Relaxed structures: P42/mnm MgSb2O6(001) on I41/a CaWO4(101)

3 cells of MgSb2O6(001) on 2 of CaWO4(101), with [110] along [11-1]; the film is strained by +4.2% and −4.2% in the plane and +0.1% along its normal. The learned potential PET-MAD placed the film on the substrate, for up to three pairs of terminations. DFT then relaxed up to 6 Å on each side of the interface, with the rest of the substrate held and the rest of the film rigid, and the same atoms of each slab alone.

The interface (16 Ca, 12 Mg, 136 O, 24 Sb and 16 W atoms), relaxed in r2SCAN+rVV10:
204
Lattice="-2.6108 6.2051 0 -7.8325 -6.2051 0 0 0 50.4" pbc="T T F"
O -6.303 -0.638 6.59
O -1.081 -0.638 6.59
O -4.568 -2.88 7.02
Ca -7.77 1.134 7.01
Ca -2.549 1.134 7.01
O -1.957 3.325 7.02
O -7.097 -3.765 7.509
O -4.486 2.44 7.509
W -5.26 -1.44 7.779
W -2.649 4.766 7.779
O -9.094 -0.343 8.118
O -3.872 -0.343 8.118
O -6.453 0.955 8.842
O -1.232 0.955 8.842
W -7.809 -3.996 9.107
W -5.198 2.209 9.107
O -6.115 -1.834 9.327
O -3.504 4.371 9.327
O -8.674 -2.603 9.829
O -3.452 -2.603 9.829
O -6.514 -4.568 10.204
O -3.903 1.637 10.204
Ca -7.835 -0.41 10.271
Ca -2.614 -0.41 10.271
Ca -5.223 -2.925 11.43
Ca -2.612 3.281 11.43
O -6.477 1.261 11.507
O -1.256 1.261 11.507
O -9.625 -0.705 11.911
O -4.404 -0.705 11.911
O -7.014 -1.484 12.272
O -4.404 4.721 12.272
W -7.832 -5.493 12.642
W -5.222 0.712 12.642
O -6.573 -4.261 12.973
O -3.962 1.944 12.973
O -9.092 -3.072 13.495
O -6.481 3.133 13.495
W -7.832 -1.841 13.826
W -2.611 -1.841 13.826
O -6.04 0.355 14.196
O -0.818 0.355 14.196
O -8.651 -0.424 14.557
O -3.429 -0.424 14.557
O -6.573 -2.384 14.98
Ca -7.832 1.811 15.01
Ca -2.611 1.811 15.01
O -3.962 3.821 14.98
O -9.092 -2.753 16.225
O -3.87 -2.753 16.225
Ca -5.222 -0.742 16.195
Ca -2.611 5.463 16.195
O -7.014 -4.713 16.648
O -4.404 1.492 16.648
O -7.014 0.713 17.009
O -1.793 0.713 17.009
W -7.832 -3.296 17.379
W -5.222 2.909 17.379
O -6.573 -2.064 17.71
O -3.962 4.141 17.71
O -9.092 -0.875 18.232
O -3.87 -0.875 18.232
W -7.832 0.356 18.563
W -2.611 0.356 18.563
O -8.651 -3.653 18.933
O -6.04 2.552 18.933
O -6.04 -4.432 19.294
O -3.429 1.773 19.294
O -6.595 -0.199 19.721
O -1.345 -0.171 19.716
Ca -5.224 -2.202 19.765
Ca -2.595 4.003 19.754
Ca -5.267 1.442 20.862
Ca -7.827 -4.733 20.958
O -3.868 -0.545 20.953
O -9.146 -0.566 21.115
O -7.043 -2.511 21.348
O -4.412 3.7 21.261
O -4.442 -3.413 21.756
O -1.757 2.866 21.837
W -2.572 -1.088 22.069
W -7.832 -1.142 22.19
O -6.64 0.164 22.467
O -1.43 0.254 22.463
O -4.132 1.469 22.893
O -6.493 -4.829 23.194
W -2.812 2.585 23.26
W -5.142 -3.671 23.374
O -3.452 -1.433 23.553
O -3.509 4.117 23.725
O -8.566 -1.466 23.788
O -5.937 -2.199 23.867
Ca -5.196 -0.056 24.359
Ca -2.601 6.118 24.369
O -6.437 2.032 24.583
O -2.077 1.804 24.735
O -6.495 -0.605 26.225
O -2.081 4.505 26.172
O -5.712 -3.831 26.327
O -3.921 0.273 26.26
O -4.793 3.504 26.313
O -8.16 -5.146 26.368
Sb -2.2 0.952 26.606
Sb -6.508 2.817 26.563
Sb -8.167 -1.293 26.654
Mg -3.546 4.005 27.827
Mg -6.909 -4.412 27.853
Mg -5.153 -0.235 27.891
O -7.799 -2.523 28.095
O -4.347 -2.126 28.076
O -1.842 -0.35 28.089
O -8.614 -0.064 28.105
O -6.077 1.629 28.077
O -2.58 2.146 28.074
O -8.116 -4.835 29.59
O -5.776 -3.903 29.599
O -6.372 -0.715 29.598
O -4.045 0.291 29.598
Sb -2.168 0.842 29.632
Sb -6.515 2.886 29.606
O -4.639 3.46 29.588
O -2.303 4.422 29.583
Sb -8.248 -1.267 29.657
Sb -6.943 -4.365 31.095
O -7.802 -2.533 31.092
O -4.359 -2.048 31.072
O -1.711 -0.436 31.082
Sb -5.207 -0.214 31.095
O -8.708 0.009 31.093
O -6.057 1.619 31.072
O -2.615 2.106 31.079
Sb -3.477 3.937 31.089
O -8.091 -4.831 32.655
O -5.808 -3.871 32.656
Mg -8.255 -1.248 32.655
O -6.35 -0.695 32.655
O -4.068 0.266 32.656
Mg -2.163 0.82 32.655
Mg -6.515 2.889 32.655
O -4.61 3.442 32.655
O -2.327 4.403 32.656
Sb -6.95 -4.352 34.207
Sb -5.209 -0.215 34.207
Sb -3.469 3.922 34.207
O -7.793 -2.509 34.251
O -4.36 -2.055 34.251
O -1.701 -0.44 34.251
O -8.712 0.013 34.251
O -6.052 1.628 34.251
O -2.62 2.082 34.251
O -8.12 -4.823 35.709
O -5.778 -3.881 35.707
Sb -8.254 -1.249 35.735
O -6.379 -0.686 35.709
O -4.038 0.256 35.707
Sb -2.162 0.819 35.735
Sb -6.513 2.888 35.735
O -4.638 3.451 35.709
O -2.297 4.392 35.707
Mg -6.949 -4.351 37.289
O -7.838 -2.447 37.289
O -4.319 -2.119 37.288
O -1.746 -0.379 37.289
Mg -5.208 -0.214 37.289
O -8.67 -0.051 37.288
O -6.097 1.689 37.289
O -2.579 2.018 37.288
Mg -3.467 3.922 37.289
O -8.12 -4.832 38.849
O -5.778 -3.872 38.848
O -6.379 -0.696 38.849
O -4.038 0.264 38.848
O -4.639 3.441 38.849
O -2.297 4.401 38.848
Sb -8.254 -1.248 38.858
Sb -2.162 0.82 38.858
Sb -6.514 2.888 38.858
Sb -6.949 -4.351 40.329
O -7.793 -2.514 40.345
O -4.365 -2.052 40.345
O -1.701 -0.446 40.345
Sb -5.208 -0.215 40.329
O -8.716 0.016 40.345
O -6.052 1.623 40.345
O -2.624 2.085 40.345
Sb -3.468 3.922 40.329
O -8.132 -4.82 41.866
O -5.767 -3.881 41.865
O -6.392 -0.683 41.866
O -4.027 0.256 41.865
O -4.651 3.454 41.866
O -2.286 4.393 41.865
Mg -8.255 -1.251 42.126
Mg -2.163 0.818 42.126
Mg -6.514 2.886 42.126
Sb -6.951 -4.348 43.36
Sb -5.21 -0.211 43.36
Sb -3.47 3.926 43.36
O -7.649 -2.669 43.772
O -4.52 -1.89 43.781
O -1.557 -0.601 43.772
O -8.871 0.179 43.781
O -5.908 1.468 43.772
O -2.78 2.247 43.781

The strained slab of P42/mnm MgSb2O6(001) alone (12 Mg, 72 O and 24 Sb atoms), relaxed in r2SCAN+rVV10:
108
Lattice="-2.6108 6.2051 0 -7.8325 -6.2051 0 0 0 30.72" pbc="T T F"
O -8.31 -4.795 6.56
O -5.592 -3.915 6.559
O -6.569 -0.658 6.559
O -3.852 0.222 6.559
O -4.828 3.478 6.559
O -2.111 4.359 6.559
Sb -8.256 -1.252 7.026
Sb -2.164 0.816 7.026
Sb -6.516 2.884 7.026
Mg -6.951 -4.355 8.173
Mg -5.21 -0.218 8.173
Mg -3.47 3.919 8.173
O -7.8 -2.475 8.484
O -4.361 -2.098 8.484
O -1.707 -0.407 8.484
O -8.713 -0.03 8.484
O -6.059 1.662 8.484
O -2.62 2.039 8.484
O -8.127 -4.814 9.967
O -5.774 -3.896 9.967
Sb -8.256 -1.252 10.029
O -6.386 -0.677 9.967
O -4.034 0.241 9.967
Sb -2.164 0.816 10.029
Sb -6.515 2.885 10.029
O -4.645 3.46 9.967
O -2.293 4.378 9.967
Sb -6.95 -4.354 11.472
O -7.79 -2.518 11.471
O -4.371 -2.054 11.47
O -1.698 -0.45 11.471
Sb -5.21 -0.217 11.472
O -8.722 0.015 11.47
O -6.049 1.618 11.471
O -2.63 2.083 11.47
Sb -3.469 3.919 11.472
O -8.092 -4.834 13.038
O -5.809 -3.874 13.038
Mg -8.256 -1.251 13.038
O -6.351 -0.698 13.038
O -4.069 0.263 13.038
Mg -2.164 0.817 13.038
Mg -6.516 2.886 13.038
O -4.611 3.439 13.038
O -2.328 4.4 13.038
Sb -6.951 -4.354 14.59
O -7.794 -2.512 14.633
O -4.361 -2.058 14.633
O -1.702 -0.443 14.633
Sb -5.21 -0.218 14.59
O -8.713 0.01 14.633
O -6.053 1.625 14.633
O -2.621 2.079 14.633
Sb -3.47 3.919 14.59
O -8.12 -4.826 16.091
O -5.779 -3.884 16.09
Sb -8.255 -1.252 16.118
O -6.38 -0.689 16.091
O -4.038 0.253 16.09
Sb -2.163 0.816 16.118
Sb -6.514 2.885 16.118
O -4.639 3.448 16.091
O -2.298 4.389 16.09
Mg -6.949 -4.354 17.671
O -7.838 -2.45 17.672
O -4.32 -2.122 17.67
O -1.747 -0.382 17.672
Mg -5.209 -0.217 17.671
O -8.671 -0.054 17.67
O -6.098 1.686 17.672
O -2.579 2.015 17.67
Mg -3.468 3.919 17.671
O -8.121 -4.836 19.231
O -5.779 -3.875 19.231
Sb -8.255 -1.251 19.24
O -6.38 -0.699 19.231
O -4.038 0.261 19.231
Sb -2.163 0.817 19.24
Sb -6.515 2.886 19.24
O -4.64 3.438 19.231
O -2.298 4.398 19.231
Sb -6.95 -4.354 20.712
O -7.794 -2.517 20.727
O -4.366 -2.055 20.728
O -1.702 -0.449 20.727
Sb -5.209 -0.218 20.712
O -8.717 0.013 20.728
O -6.053 1.62 20.727
O -2.625 2.082 20.728
Sb -3.469 3.919 20.712
O -8.133 -4.823 22.248
O -5.768 -3.884 22.248
O -6.393 -0.686 22.248
O -4.028 0.253 22.248
O -4.652 3.451 22.248
O -2.287 4.39 22.248
Mg -8.256 -1.254 22.508
Mg -2.164 0.815 22.508
Mg -6.515 2.883 22.508
Sb -6.952 -4.351 23.742
Sb -5.211 -0.214 23.742
Sb -3.47 3.923 23.742
O -7.649 -2.672 24.155
O -4.521 -1.893 24.163
O -1.557 -0.604 24.155
O -8.872 0.176 24.163
O -5.909 1.465 24.155
O -2.78 2.244 24.163
